Relaxed crystal structures

Os16Ga48O (Fmmm), no spin, relaxed in r2SCAN:
{"group": "Fmmm", "cell": {"a": 18.501, "b": 18.283, "c": 13.499}, "sites": [["O", "4a", 0, 0, 0], ["Os", "8g", 0.1788, 0, 0], ["Os", "8g", 0.3348, 0, 0], ["Os", "16o", 0.0803, 0.2493, 0], ["Os", "16k", 0.25, 0.1695, 0.25], ["Os", "16m", 0, 0.0793, 0.2477], ["Ga", "16n", 0.0726, 0, 0.1155], ["Ga", "16n", 0.4228, 0, 0.1357], ["Ga", "32p", 0.1725, 0.2506, 0.1332], ["Ga", "32p", 0.254, 0.0779, 0.1171], ["Ga", "16m", 0, 0.1718, 0.1157], ["Ga", "16m", 0, 0.174, 0.3799], ["Ga", "16o", 0.1301, 0.1251, 0], ["Ga", "16o", 0.3788, 0.1247, 0], ["Ga", "32p", 0.125, 0.1231, 0.2462]]}

OsGa3 (P42/mnm), no spin, relaxed in r2SCAN:
{"group": "P4_2/mnm", "cell": {"a": 6.483, "c": 6.788}, "sites": [["Os", "4f", 0.161, 0.161, 0], ["Ga", "4c", 0, 0.5, 0], ["Ga", "8j", 0.3456, 0.3456, 0.266]]}

Ir16Ga48Cl (Fmmm), no spin, relaxed in r2SCAN:
{"group": "Fmmm", "cell": {"a": 18.501, "b": 18.424, "c": 13.313}, "sites": [["Cl", "4a", 0, 0, 0], ["Ir", "8g", 0.174, 0, 0], ["Ir", "8g", 0.3307, 0, 0], ["Ir", "16o", 0.0801, 0.2478, 0], ["Ir", "16k", 0.25, 0.1702, 0.25], ["Ir", "16m", 0, 0.0797, 0.2532], ["Ga", "16n", 0.0854, 0, 0.1456], ["Ga", "16n", 0.4326, 0, 0.1157], ["Ga", "32p", 0.181, 0.2481, 0.1205], ["Ga", "32p", 0.2523, 0.0694, 0.1301], ["Ga", "16m", 0, 0.1764, 0.1259], ["Ga", "16m", 0, 0.1841, 0.3704], ["Ga", "16o", 0.128, 0.1237, 0], ["Ga", "16o", 0.3753, 0.126, 0], ["Ga", "32p", 0.1225, 0.1324, 0.2566]]}

IrGa3 (P42/mnm), relaxed in r2SCANh:
{"group": "P4_2/mnm", "cell": {"a": 6.507, "c": 6.577}, "sites": [["Ir", "4f", 0.1597, 0.1597, 0], ["Ga", "4c", 0, 0.5, 0], ["Ga", "8j", 0.3624, 0.3624, 0.2406]]}

IrGa3 (P42/n), relaxed in r2SCANh:
{"group": "P4_2/n", "origin": 2, "cell": {"a": 9.211, "c": 6.412}, "sites": [["Ir", "8g", 0, 0.6573, 0.001], ["Ga", "4e", 0.75, 0.25, 0.487], ["Ga", "4f", 0.25, 0.25, 0.0332], ["Ga", "8g", 0.0001, 0.1713, 0.71], ["Ga", "8g", 0.0027, 0.1001, 0.1802]]}
